Relaxed structures: Fm-3m ZrB12(111) on C2/c ZnSiO3(100)

2 cells of ZrB12(111) on 1 of ZnSiO3(100), with [10-1] along [001]; the film is strained by +1.1% and +0.7% in the plane and +0.0% along its normal. The learned potential PET-MAD placed the film on the substrate, for up to three pairs of terminations. DFT then relaxed up to 6 Å on each side of the interface, with the rest of the substrate held and the rest of the film rigid, and the same atoms of each slab alone.

The interface (72 B, 48 O, 16 Si, 16 Zn and 6 Zr atoms), relaxed in r2SCAN+rVV10:
158
Lattice="5.2836 0 0 0 9.1084 0 0 0 44.8" pbc="T T F"
Zn 5.172 0.915 7.176
O 0.855 2.437 7.507
Zn 0.038 6.565 7.508
O 3.457 6.562 7.468
O 3.376 0.818 7.651
O 0.697 8.326 7.707
O 4.047 4.088 7.793
O 1.326 5.003 7.753
Si 0.297 3.71 8.235
Si 2.955 5.248 8.207
Si 3.31 0.793 9.232
Si 0.705 8.4 9.347
O 4.833 0.364 9.8
O 2.956 5.303 9.848
O 2.199 8.814 9.812
O 0.362 3.775 9.872
O 0.28 6.927 9.904
O 2.929 2.171 9.996
Zn 1.35 2.385 11.005
Zn 3.999 3.555 11.007
Zn 1.368 5.464 11.045
Zn 3.976 6.663 10.976
O 5.099 2.204 12.123
O 2.351 3.783 12.14
O 4.993 5.326 12.14
O 2.457 6.904 12.123
O 3.324 0.255 12.31
O 0.682 8.853 12.31
Si 4.79 0.774 12.803
Si 2.149 8.335 12.803
Si 2.346 3.781 13.771
Si 4.987 5.328 13.771
O 3.812 4.299 14.264
O 1.171 4.809 14.264
O 4.785 0.771 14.434
O 2.143 8.337 14.434
O 2.037 2.35 14.451
O 4.679 6.758 14.451
Zn 3.119 0.946 15.554
Zn 0.477 2.155 15.554
Zn 3.119 6.954 15.554
Zn 0.477 8.162 15.554
O 1.452 0.771 16.673
O 4.2 2.35 16.657
O 1.559 6.758 16.657
O 4.094 8.337 16.673
O 2.425 4.299 16.844
O 5.067 4.809 16.844
Si 3.892 3.781 17.337
Si 1.25 5.328 17.337
Si 1.447 0.774 18.305
Si 4.089 8.335 18.305
O 2.913 0.255 18.797
O 0.272 8.853 18.797
O 1.121 2.183 19.027
O 3.868 3.783 18.973
O 1.25 5.316 18.952
O 3.786 6.903 18.974
Zn 2.208 6.709 20.017
Zn 4.858 2.428 20.14
Zn 2.194 3.599 20.082
Zn 4.833 5.502 20.075
O 0.506 3.965 21.139
O 0.655 6.884 21.088
O 3.275 2.188 21.186
O 3.142 5.415 21.255
O 4.319 8.894 21.547
O 1.694 0.11 21.551
Si 0.465 8.239 21.903
Si 3.099 0.803 22.002
Si 0.453 3.857 22.773
Si 3.068 5.368 22.87
O 0.289 2.321 23.115
O 1.862 4.424 23.394
O 4.529 4.841 23.367
O 0.457 7.843 23.545
O 3.162 0.82 23.615
O 2.651 6.835 23.583
B 1.45 7.207 24.326
Zn 4.511 1.851 24.556
Zn 3.89 8.325 24.635
B 1.461 7.213 26.031
B 0.344 2.631 26.398
B 3.98 2.686 26.376
B 4.814 4.058 26.408
B 2.872 8.065 26.508
Zr 2.176 4.465 27.057
Zr 4.811 0.124 27.189
B 0.488 6.767 27.363
B 2.366 0.401 27.538
B 1.344 1.914 27.544
B 4.735 5.302 27.495
B 3.954 6.923 27.49
B 3.082 2.028 27.583
B 0.469 4.612 28.931
B 1.372 6.128 28.863
B 3.098 6.124 28.857
B 0.476 7.681 28.948
B 1.341 0.044 28.969
B 1.33 3.113 28.953
B 3.111 3.13 29.006
B 3.97 4.6 28.999
B 3.121 0.039 29.109
B 0.427 1.593 29.055
B 4.003 1.589 29.054
B 3.971 7.684 29.092
B 2.208 2.625 30.447
B 0.508 5.642 30.404
B 3.965 5.67 30.417
B 1.349 1.063 30.458
B 3.113 1.101 30.49
B 4.914 7.17 30.455
Zr 4.881 3.125 31.124
Zr 2.239 7.679 31.124
B 0.492 0.602 31.807
B 3.986 0.604 31.805
B 2.237 3.615 31.803
B 1.345 5.158 31.805
B 3.134 5.156 31.807
B 4.878 8.169 31.803
B 1.393 0.089 33.254
B 3.088 0.088 33.253
B 0.494 1.632 33.256
B 3.987 1.633 33.252
B 1.343 3.099 33.255
B 3.136 3.102 33.253
B 0.446 4.642 33.253
B 4.034 4.644 33.254
B 1.345 6.187 33.252
B 3.136 6.186 33.256
B 0.494 7.656 33.253
B 3.985 7.654 33.255
B 4.883 1.106 34.687
B 1.363 4.113 34.702
B 3.15 4.13 34.727
B 2.241 5.66 34.687
B 0.508 8.684 34.727
B 4.005 8.667 34.702
Zr 2.192 1.662 35.304
Zr 4.834 6.216 35.304
B 4.886 2.104 36.031
B 2.244 6.659 36.031
B 0.517 3.579 36.071
B 4.012 3.634 36.143
B 3.159 8.133 36.071
B 1.37 8.188 36.143
B 2.934 0.241 37.355
B 3.804 1.793 37.357
B 0.292 4.795 37.355
B 1.162 6.347 37.357
B 1.254 0.27 37.547
B 3.895 4.824 37.547
B 0.451 1.767 37.56
B 2.979 3.258 37.62
B 3.093 6.321 37.56
B 0.337 7.812 37.62
B 1.287 3.251 37.664
B 3.929 7.805 37.664

The strained slab of Fm-3m ZrB12(111) alone (72 B and 6 Zr atoms), relaxed in r2SCAN+rVV10:
78
Lattice="5.2836 0 0 0 9.1084 0 0 0 25.6" pbc="T T F"
B 0.375 2.677 7.124
B 4.053 2.674 7.117
B 4.849 4.068 7.123
B 1.413 7.227 7.118
B 3.018 7.232 7.123
B 2.208 8.623 7.123
Zr 4.85 0.107 7.859
Zr 2.21 4.661 7.859
B 2.213 0.619 8.349
B 1.342 2.133 8.349
B 3.089 2.128 8.346
B 4.855 5.173 8.349
B 0.448 6.682 8.346
B 3.984 6.687 8.349
B 1.317 0.082 9.805
B 3.109 0.083 9.806
B 0.426 1.622 9.804
B 4.003 1.621 9.801
B 1.32 3.167 9.807
B 3.105 3.166 9.804
B 0.467 4.637 9.806
B 3.96 4.636 9.806
B 1.361 6.175 9.801
B 3.069 6.176 9.804
B 0.463 7.72 9.803
B 3.962 7.721 9.807
B 1.321 1.107 11.258
B 3.109 1.109 11.258
B 2.214 2.651 11.257
B 0.468 5.663 11.258
B 3.963 5.662 11.259
B 4.856 7.205 11.257
Zr 4.858 3.145 11.938
Zr 2.216 7.699 11.938
B 0.47 0.622 12.622
B 3.964 0.624 12.62
B 2.214 3.636 12.617
B 1.322 5.178 12.62
B 3.112 5.176 12.622
B 4.856 8.19 12.617
B 1.37 0.11 14.069
B 3.066 0.108 14.068
B 0.472 1.652 14.07
B 3.964 1.653 14.067
B 1.321 3.12 14.07
B 3.114 3.122 14.067
B 0.424 4.662 14.068
B 4.012 4.664 14.069
B 1.323 6.208 14.067
B 3.114 6.206 14.07
B 0.472 7.677 14.067
B 3.963 7.674 14.07
B 4.861 1.127 15.502
B 1.341 4.133 15.516
B 3.127 4.151 15.542
B 2.219 5.681 15.502
B 0.486 8.705 15.542
B 3.983 8.688 15.516
Zr 2.17 1.683 16.118
Zr 4.812 6.237 16.118
B 4.863 2.125 16.845
B 2.221 6.679 16.845
B 0.494 3.599 16.886
B 3.136 8.154 16.886
B 3.989 3.655 16.958
B 1.347 8.209 16.958
B 2.912 0.262 18.17
B 3.782 1.813 18.172
B 0.27 4.816 18.17
B 1.14 6.367 18.172
B 1.231 0.29 18.362
B 0.429 1.787 18.375
B 2.957 3.279 18.435
B 3.873 4.844 18.362
B 3.07 6.341 18.375
B 0.315 7.833 18.435
B 1.265 3.271 18.479
B 3.907 7.825 18.479

The interface (72 B, 48 O, 16 Si, 16 Zn and 6 Zr atoms), relaxed in r2SCAN+rVV10:
158
Lattice="5.2836 0 0 0 9.1084 0 0 0 44.8" pbc="T T F"
Zn 5.172 0.915 7.26
O 0.855 2.437 7.591
Zn 0.038 6.565 7.592
O 3.457 6.562 7.552
O 3.376 0.818 7.736
O 1.326 5.003 7.838
O 0.697 8.326 7.792
O 4.047 4.088 7.878
Si 0.297 3.71 8.319
Si 2.955 5.248 8.291
Si 3.31 0.793 9.316
Si 0.705 8.4 9.431
O 4.833 0.364 9.885
O 2.956 5.303 9.932
O 2.199 8.814 9.896
O 0.362 3.775 9.956
O 0.28 6.927 9.989
O 2.929 2.171 10.081
Zn 1.35 2.385 11.09
Zn 3.999 3.555 11.092
Zn 1.368 5.464 11.13
Zn 3.976 6.663 11.061
O 5.099 2.204 12.208
O 2.351 3.783 12.224
O 4.993 5.326 12.224
O 2.457 6.904 12.208
O 3.324 0.255 12.395
O 0.682 8.853 12.395
Si 4.79 0.774 12.887
Si 2.149 8.335 12.887
Si 2.346 3.781 13.856
Si 4.987 5.328 13.856
O 3.812 4.299 14.348
O 1.171 4.809 14.348
O 4.785 0.771 14.519
O 2.037 2.35 14.535
O 4.679 6.758 14.535
O 2.143 8.337 14.519
Zn 3.119 0.946 15.638
Zn 0.477 2.155 15.638
Zn 3.119 6.954 15.638
Zn 0.477 8.162 15.638
O 4.2 2.35 16.741
O 1.559 6.758 16.741
O 1.452 0.771 16.758
O 4.094 8.337 16.758
O 2.425 4.299 16.928
O 5.067 4.809 16.928
Si 3.892 3.781 17.421
Si 1.25 5.328 17.421
Si 1.447 0.774 18.389
Si 4.089 8.335 18.389
O 2.913 0.255 18.882
O 0.272 8.853 18.882
O 1.279 5.309 19.048
O 3.786 6.893 19.047
O 1.088 2.191 19.067
O 3.875 3.808 19.063
Zn 2.156 3.578 20.037
Zn 4.834 2.408 20.21
Zn 4.879 5.557 20.21
Zn 2.262 6.742 20.176
O 0.669 6.956 21.125
O 3.231 2.269 21.25
O 0.567 3.894 21.219
O 4.233 8.969 21.422
O 1.595 0.185 21.55
O 3.321 5.707 21.572
Si 3.019 0.828 21.965
Si 0.356 8.3 21.965
Si 0.63 3.694 22.838
Si 3.296 5.224 23.092
O 0.372 2.19 23.266
O 2.07 4.221 23.392
O 4.72 4.6 23.526
O 0.221 7.954 23.519
O 3.124 0.843 23.593
O 3.05 6.406 24.318
Zn 3.9 8.342 24.404
Zn 4.306 2.037 24.556
B 2.615 6.074 25.583
B 5.1 8.881 26.232
B 0.715 1.234 26.323
B 2.427 1.383 26.344
B 3.308 2.947 26.344
B 0.704 7.406 26.311
B 5.092 2.841 26.405
B 0.661 4.272 26.442
B 2.534 4.53 26.421
B 3.306 8.964 26.536
B 0.311 5.81 26.629
B 2.357 7.498 26.689
B 2.883 6.103 27.623
B 4.431 0.28 27.821
B 3.464 1.798 27.756
B 5.246 1.812 27.841
B 1.599 4.926 27.839
B 1.212 6.664 27.861
Zr 4.33 4.139 28.539
Zr 1.661 9.107 28.51
B 3.733 6.686 29.099
B 0.85 2.313 29.181
B 2.64 2.334 29.158
B 1.697 3.872 29.179
B 0.18 6.973 29.178
B 4.377 8.395 29.179
B 0.88 1.288 30.621
B 2.672 1.29 30.624
B 3.57 2.832 30.623
B 5.266 2.833 30.622
B 0.879 4.376 30.624
B 2.672 4.373 30.621
B 0.03 5.844 30.624
B 3.522 5.842 30.621
B 0.928 7.386 30.623
B 2.624 7.387 30.622
B 0.03 8.928 30.621
B 3.521 8.93 30.624
B 1.775 1.804 32.07
B 0.88 3.346 32.072
B 2.67 3.344 32.07
B 4.416 6.359 32.07
B 0.028 7.898 32.07
B 3.522 7.901 32.072
Zr 4.416 1.314 32.757
Zr 1.774 5.869 32.757
B 1.772 0.822 33.429
B 0.027 3.835 33.433
B 3.524 3.833 33.432
B 4.414 5.376 33.429
B 0.882 8.387 33.432
B 2.668 8.389 33.433
B 0.882 1.337 34.881
B 2.665 1.335 34.88
B 0.029 2.805 34.882
B 3.519 2.804 34.881
B 0.923 4.343 34.882
B 2.626 4.343 34.882
B 0.023 5.889 34.88
B 3.524 5.891 34.881
B 0.878 7.359 34.881
B 2.671 7.359 34.882
B 3.565 8.897 34.882
B 5.268 8.898 34.882
B 0.904 0.297 36.342
B 2.649 0.293 36.34
B 4.416 3.34 36.34
B 0.007 4.847 36.34
B 3.545 4.851 36.342
B 1.774 7.894 36.34
Zr 1.779 2.833 36.782
Zr 4.421 7.387 36.782
B 3.615 0.838 37.569
B 5.219 0.845 37.567
B 4.412 2.23 37.563
B 0.973 5.392 37.569
B 2.577 5.399 37.567
B 1.771 6.784 37.563

The strained slab of Fm-3m ZrB12(111) alone (72 B and 6 Zr atoms), relaxed in r2SCAN+rVV10:
78
Lattice="5.2836 0 0 0 9.1084 0 0 0 25.6" pbc="T T F"
B 3.334 2.616 7.121
B 2.301 3.985 7.117
B 3.881 8.499 7.229
B 0.252 8.919 7.166
B 0.577 4.235 7.299
B 4.925 5.659 7.303
B 3.577 6.862 7.273
B 5.213 7.334 7.258
B 2.913 0.883 7.541
B 1.201 1.052 7.478
B 5.035 2.759 7.496
B 3.227 5.314 7.555
B 1.851 4.858 8.634
B 4.327 0.312 8.71
B 3.805 1.967 8.673
B 0.824 6.463 8.674
B 2.559 6.455 8.711
B 0.246 1.714 8.774
Zr 4.436 4.365 9.537
Zr 1.726 8.849 9.575
B 1.02 2.302 10.137
B 2.815 2.383 10.095
B 1.83 3.89 10.082
B 0.004 6.888 10.103
B 3.504 6.882 10.107
B 4.396 8.434 10.109
B 0.914 1.298 11.566
B 2.705 1.3 11.569
B 0.015 2.843 11.567
B 3.604 2.842 11.568
B 0.913 4.386 11.569
B 2.706 4.384 11.566
B 0.064 5.854 11.569
B 3.556 5.853 11.566
B 0.962 7.396 11.568
B 2.657 7.398 11.567
B 0.064 8.938 11.566
B 3.555 8.94 11.569
B 1.808 1.815 13.015
B 0.914 3.357 13.017
B 2.703 3.354 13.015
B 4.45 6.369 13.015
B 0.061 7.908 13.015
B 3.556 7.911 13.017
Zr 4.45 1.325 13.702
Zr 1.808 5.879 13.702
B 1.806 0.832 14.374
B 0.06 3.845 14.378
B 3.557 3.843 14.377
B 4.448 5.387 14.374
B 0.916 8.397 14.377
B 2.702 8.4 14.378
B 0.916 1.347 15.826
B 2.699 1.345 15.825
B 0.062 2.815 15.827
B 3.553 2.815 15.826
B 0.957 4.353 15.827
B 2.66 4.354 15.827
B 0.057 5.899 15.825
B 3.558 5.901 15.826
B 0.911 7.369 15.826
B 2.704 7.369 15.827
B 0.018 8.908 15.827
B 3.599 8.907 15.827
B 0.937 0.307 17.287
B 2.682 0.303 17.285
B 4.45 3.35 17.285
B 0.04 4.857 17.285
B 3.579 4.862 17.287
B 1.808 7.904 17.285
Zr 1.813 2.843 17.727
Zr 4.455 7.397 17.727
B 3.648 0.848 18.514
B 5.252 0.855 18.512
B 4.446 2.24 18.508
B 1.006 5.403 18.514
B 2.611 5.409 18.512
B 1.804 6.794 18.508
